Relaxed structures: Ti3MnPd4

In Ti3MnPd4, every Ti atom was replaced by Sc or Zr. Each began in the structure of Ti3MnPd4, and the atoms and the lattice relaxed within its symmetry.

Sc3MnPd4 (P4/mmm), spin-polarized, unstable to distortion according to a learned potential, relaxed in r2SCAN (VASP):
{"group": "P4/mmm", "cell": {"a": 3.433, "c": 11.877}, "sites": [["Mn", "1b", 0, 0, 0.5], ["Pd", "2g", 0, 0, 0.2572], ["Pd", "2h", 0.5, 0.5, 0.1204], ["Sc", "1a", 0, 0, 0], ["Sc", "2h", 0.5, 0.5, 0.3584]]}

Zr3MnPd4 (P4/mmm), relaxed in r2SCAN (VASP):
{"group": "P4/mmm", "cell": {"a": 3.355, "c": 12.05}, "sites": [["Mn", "1b", 0, 0, 0.5], ["Pd", "2g", 0, 0, 0.2527], ["Pd", "2h", 0.5, 0.5, 0.1201], ["Zr", "1a", 0, 0, 0], ["Zr", "2h", 0.5, 0.5, 0.373]]}

Zr3MnPd4 (P4/mmm), held on the lattice of Ti3MnPd4, relaxed in PBEsol (VASP):
{"group": "P4/mmm", "cell": {"a": 3.088, "c": 12.073}, "sites": [["Mn", "1b", 0, 0, 0.5], ["Pd", "2g", 0, 0, 0.2529], ["Pd", "2h", 0.5, 0.5, 0.1236], ["Zr", "1a", 0, 0, 0], ["Zr", "2h", 0.5, 0.5, 0.3772]]}

Zr3MnPd4 (P4/mmm), held on the lattice of Ti3MnPd4, relaxed in r2SCAN (VASP):
{"group": "P4/mmm", "cell": {"a": 3.108, "c": 12.252}, "sites": [["Mn", "1b", 0, 0, 0.5], ["Pd", "2g", 0, 0, 0.2537], ["Pd", "2h", 0.5, 0.5, 0.1232], ["Zr", "1a", 0, 0, 0], ["Zr", "2h", 0.5, 0.5, 0.3774]]}
